Relaxed surfaces of InF3 (R-3c)

Miller indices refer to the conventional cell with roughly a = 5.4 Å, c = 14.4 Å. A slab's termination, or an adsorbate's site, needn't be the most stable one. Unless it was free, the lattice is the bulk crystal's, which may come from another functional.

A (01-15) slab (60 F and 20 In atoms), relaxed in r2SCAN:
80
Lattice="9.4372 0 0 -2.9681 10.1604 0 0 0 26.6567" pbc="T T F"
F 0.283 4.099 6.328
F -0.697 9.393 7.678
F -0.164 6.367 8.033
F 2.621 7.466 7.97
F 5.256 2.756 8.153
In 0.332 4.253 8.248
F 0.447 2.07 8.295
F 2.401 4.794 8.51
In 0.709 8.118 8.567
F 1.73 9.872 8.829
In 1.338 0.441 9.088
F 7.814 4.21 9.077
F 6.148 9.4 9.162
In 3.274 6.3 9.596
F 2.854 1.645 9.678
In 4.98 1.597 9.687
F 5.294 5.847 9.682
F 6.993 1.027 10.02
F 1.337 6.983 10.17
F -0.657 8.934 10.225
F 0.785 3.967 10.304
F 3.83 8.151 10.481
In 6.715 4.704 10.742
F 5.249 3.274 10.925
In 5.073 9.705 10.932
F 0.29 1.045 10.997
F -1.371 6.28 11.038
F 4.66 0.606 11.53
F 3.119 5.555 11.529
F 7.948 3.353 11.817
F 6.432 8.462 11.866
In 0.521 2.954 12.051
In -1.01 7.961 12.182
F 2.502 2.466 12.368
F 0.973 7.627 12.602
F 6.046 5.281 12.658
F 7.445 0.185 12.797
F -0.699 9.871 12.907
F 0.811 4.719 13.129
In 3.767 1.101 13.328
In 2.283 6.181 13.328
F 3.756 7.642 13.528
F 5.266 2.49 13.75
F 0.09 2.017 13.86
F -1.479 7.08 13.999
F 3.594 4.734 14.055
F 2.064 9.895 14.288
In 5.577 4.401 14.475
In 4.046 9.407 14.606
F 7.571 3.899 14.791
F 6.056 9.009 14.84
F 2.875 1.595 15.127
F 1.448 6.806 15.128
F 5.937 6.081 15.619
F 7.244 1.156 15.66
In -0.506 2.656 15.725
F -0.682 9.088 15.732
In -2.149 7.658 15.915
F 0.736 4.21 16.176
F 5.224 3.428 16.432
F 3.781 8.394 16.353
F 3.23 5.378 16.487
F 0.541 1.174 16.637
In 2.555 0.604 16.97
F 4.681 0.557 16.979
F -0.728 6.515 16.974
In 1.293 6.062 17.061
F 7.856 2.961 17.494
In 6.197 1.76 17.569
F 6.189 8.152 17.579
F 2.837 2.489 17.828
In 3.858 4.244 18.09
F 2.165 7.568 18.146
F 7.088 0.131 18.361
In 4.234 8.109 18.408
F -0.689 9.605 18.504
F 4.73 5.994 18.623
F 1.946 4.896 18.687
F 5.264 2.968 18.979
F 4.283 8.262 20.329

A (01-15) slab (30 F and 10 In atoms), relaxed in r2SCAN with the first 14 atoms held:
40
Lattice="5.2925 0 0 2.6463 9.0586 0 0 0 26.3277" pbc="T T F"
F 3.616 8.632 11.194
In 5.293 1.388 11.481
F 4.323 3.202 11.768
F 5.999 7.215 12.097
F 1.677 2.17 12.426
In 2.646 3.984 12.713
F 3.616 5.799 12.999
F 4.586 0.753 13.328
F 6.262 4.766 13.657
In 5.293 6.581 13.944
F 4.323 8.395 14.231
F 3.353 3.35 14.56
F 6.969 7.363 14.889
In 5.293 0.119 15.176
F 5.25 1.776 6.67
F 4.138 4.891 7.402
In 5.158 3.157 8.002
F 1.42 4.484 8.089
F 4.041 7.369 8.587
In 2.985 5.431 9.067
F 3.581 3.344 9.303
F 6.916 6.99 9.314
F 0.678 2.058 9.663
In 5.233 7.721 10.187
F 4.486 5.76 10.483
F 3.608 0.466 10.614
F 1.982 4.763 10.959
F 0.934 1.908 15.698
F 4.788 6.021 16.026
F 3.635 0.884 16.269
F 2.085 4.823 16.274
In 2.689 2.75 16.364
F 3.4 8.48 17.057
F 4.359 3.319 17.407
In 5.713 4.85 17.446
F 1.594 3.225 18.131
F 6.663 6.497 18.449
In 3.202 7.323 18.673
F 4.253 5.609 18.793
F 3.493 8.356 20.264
